Relaxed structures: KNa2Ag3P2

One point defect at a time was put into KNa2Ag3P2: K vacancy; Na-on-K antisite; H interstitial. The perfect cell has 32 atoms. Its lattice was held, and the atoms relaxed.

KNa2Ag3P2 (R-3m), relaxed in LDA (CP2K):
{"group": "R-3m", "cell": {"a": 5.566, "c": 19.187}, "sites": [["Ag", "9d", 0, 0.5, 0.5], ["K", "3a", 0, 0, 0], ["Na", "6c", 0, 0, 0.4113], ["P", "6c", 0, 0, 0.2614]]}

A neutral K vacancy in KNa2Ag3P2 (R-3m), 32-atom cell, relaxed in r2SCAN (our DFT code):
{"group": "R-3m", "cell": {"a": 11.345, "c": 19.927}, "sites": [["Ag", "18g", 0, 0.2503, 0.5], ["Ag", "18h", 0.0836, 0.1672, 0.1698], ["K", "9e", 0, 0.5, 0], ["Na", "6c", 0, 0, 0.406], ["Na", "18h", 0.0447, 0.5223, 0.6003], ["P", "6c", 0, 0, 0.2603], ["P", "18h", 0.0005, 0.5002, 0.2572]]}

A neutral K vacancy in KNa2Ag3P2 (R-3m), 32-atom cell, relaxed in PBEsol (our DFT code):
{"group": "R-3m", "cell": {"a": 11.291, "c": 19.632}, "sites": [["Ag", "18g", 0, 0.2501, 0.5], ["Ag", "18h", 0.0836, 0.1672, 0.1696], ["K", "9e", 0, 0.5, 0], ["Na", "6c", 0, 0, 0.4078], ["Na", "18h", 0.0398, 0.5199, 0.5982], ["P", "6c", 0, 0, 0.2605], ["P", "18h", 0.0005, 0.5002, 0.2575]]}

A neutral K vacancy in KNa2Ag3P2 (R-3m), 32-atom cell, relaxed in LDA (CP2K):
{"group": "R-3m", "cell": {"a": 11.133, "c": 19.187}, "sites": [["Ag", "18g", 0, 0.2497, 0.5], ["Ag", "18h", 0.0837, 0.1674, 0.1685], ["K", "9e", 0, 0.5, 0], ["Na", "6c", 0, 0, 0.4113], ["Na", "18h", 0.0388, 0.5194, 0.5937], ["P", "6c", 0, 0, 0.262], ["P", "18h", 0.0023, 0.5011, 0.2606]]}

A neutral Na-on-K antisite in KNa2Ag3P2 (R-3m), 32-atom cell, relaxed in r2SCAN (our DFT code):
{"group": "R-3m", "cell": {"a": 11.345, "c": 19.927}, "sites": [["Ag", "18g", 0, 0.2509, 0.5], ["Ag", "18h", 0.083, 0.1661, 0.1662], ["K", "9e", 0, 0.5, 0], ["Na", "3a", 0, 0, 0], ["Na", "6c", 0, 0, 0.4053], ["Na", "18h", 0.0044, 0.5022, 0.5947], ["P", "6c", 0, 0, 0.2585], ["P", "18h", 0.0009, 0.5005, 0.7411]]}

A neutral Na-on-K antisite in KNa2Ag3P2 (R-3m), 32-atom cell, relaxed in PBEsol (our DFT code):
{"group": "R-3m", "cell": {"a": 11.291, "c": 19.632}, "sites": [["Ag", "18g", 0, 0.2507, 0.5], ["Ag", "18h", 0.0831, 0.1661, 0.1656], ["K", "9e", 0, 0.5, 0], ["Na", "3a", 0, 0, 0], ["Na", "6c", 0, 0, 0.4069], ["Na", "18h", 0.0035, 0.5018, 0.5929], ["P", "6c", 0, 0, 0.2581], ["P", "18h", 0.0001, 0.5001, 0.2592]]}

A neutral Na-on-K antisite in KNa2Ag3P2 (R-3m), 32-atom cell, relaxed in LDA (CP2K):
{"group": "R-3m", "cell": {"a": 11.133, "c": 19.187}, "sites": [["Ag", "18g", 0, 0.2506, 0.5], ["Ag", "18h", 0.0831, 0.1662, 0.1651], ["K", "9e", 0, 0.5, 0], ["Na", "3a", 0, 0, 0], ["Na", "6c", 0, 0, 0.4111], ["Na", "18h", 0.0029, 0.5014, 0.5893], ["P", "6c", 0, 0, 0.2603], ["P", "18h", 0.0007, 0.5004, 0.262]]}

A neutral H interstitial in KNa2Ag3P2 (R-3m), 32-atom cell, relaxed in r2SCAN (our DFT code):
33
Lattice="0 6.5498 6.6423 -5.6723 -3.2749 6.6423 5.6723 -3.2749 6.6423" pbc="T T T"
Na -2.918 -1.638 5.19
Na 2.918 -1.638 5.19
H 0 -1.318 5.19
P 0 0.144 5.181
Na 0 3.523 5.179
P -2.817 -1.586 8.142
P 2.817 -1.586 8.142
P 0 3.197 8.087
Na 0 0.027 8.189
Ag 0 4.994 9.689
Ag -4.242 -2.453 9.927
Ag 4.242 -2.453 9.927
Ag 0 -4.876 9.967
Ag -1.417 -2.417 9.984
Ag 1.417 -2.417 9.984
Ag -2.861 0.039 9.99
Ag 2.861 0.039 9.99
Ag -1.412 2.505 9.979
Ag 1.412 2.505 9.979
P 0 -3.245 11.812
Na 0 0.018 11.824
P -2.838 1.703 11.804
P 2.838 1.703 11.804
K 0 -6.445 13.267
K -2.818 -1.592 13.293
K 2.818 -1.592 13.293
K 0 3.149 13.39
Na -2.843 1.656 14.73
Na 2.843 1.656 14.73
Na 0 -3.204 14.755
P 0 0.036 14.764
Ag -1.425 -0.768 16.594
Ag 1.425 -0.768 16.594

A neutral H interstitial in KNa2Ag3P2 (R-3m), 32-atom cell, relaxed in PBEsol (our DFT code):
33
Lattice="0 6.5187 6.544 -5.6454 -3.2594 6.544 5.6454 -3.2594 6.544" pbc="T T T"
Na -2.899 -1.626 5.076
Na 2.899 -1.626 5.076
H 0 -1.313 5.115
P 0 0.173 5.109
Na 0 3.489 5.069
P -2.805 -1.58 8.01
P 2.805 -1.58 8.01
P 0 3.215 7.975
Na 0 0.025 8.094
Ag 0 4.966 9.609
Ag 0 -4.856 9.819
Ag -4.222 -2.429 9.78
Ag -1.41 -2.41 9.828
Ag 1.41 -2.41 9.828
Ag 4.222 -2.429 9.78
Ag -2.837 0.039 9.834
Ag 2.837 0.039 9.834
Ag -1.406 2.494 9.83
Ag 1.406 2.494 9.83
P 0 -3.23 11.637
Na 0 0.012 11.614
P -2.824 1.687 11.632
P 2.824 1.687 11.632
K 0 -6.424 13.073
K -2.799 -1.581 13.096
K 2.799 -1.581 13.096
K 0 3.12 13.184
P 0 0.032 14.542
Na -2.832 1.649 14.547
Na 2.832 1.649 14.547
Na 0 -3.195 14.564
Ag -1.418 -0.768 16.349
Ag 1.418 -0.768 16.349

A neutral H interstitial in KNa2Ag3P2 (R-3m), 32-atom cell, relaxed in LDA (CP2K):
33
Lattice="0 6.4274 6.3957 -5.5663 -3.2137 6.3957 5.5663 -3.2137 6.3957" pbc="T T T"
Na -2.854 -1.567 4.883
Na 2.854 -1.567 4.883
Na 0 3.447 4.857
H 0 -1.353 4.967
P 0 0.122 5.056
P 0 3.121 7.724
P -2.778 -1.564 7.789
P 2.778 -1.564 7.789
Na 0 0.007 7.997
Ag 0 4.89 9.321
Ag 0 -4.779 9.606
Ag -4.166 -2.405 9.577
Ag -1.391 -2.366 9.613
Ag 1.391 -2.366 9.613
Ag 4.166 -2.405 9.577
Ag -2.809 0.038 9.618
Ag 2.809 0.038 9.618
Ag -1.384 2.455 9.609
Ag 1.384 2.455 9.609
Na 0 0.035 11.307
P 0 -3.17 11.429
P -2.782 1.668 11.419
P 2.782 1.668 11.419
K 0 -6.32 12.76
K -2.759 -1.561 12.806
K 2.759 -1.561 12.806
K 0 3.091 12.895
P 0 0.04 14.173
Na 0 -3.151 14.304
Na -2.809 1.631 14.276
Na 2.809 1.631 14.276
Ag -1.402 -0.746 15.982
Ag 1.402 -0.746 15.982
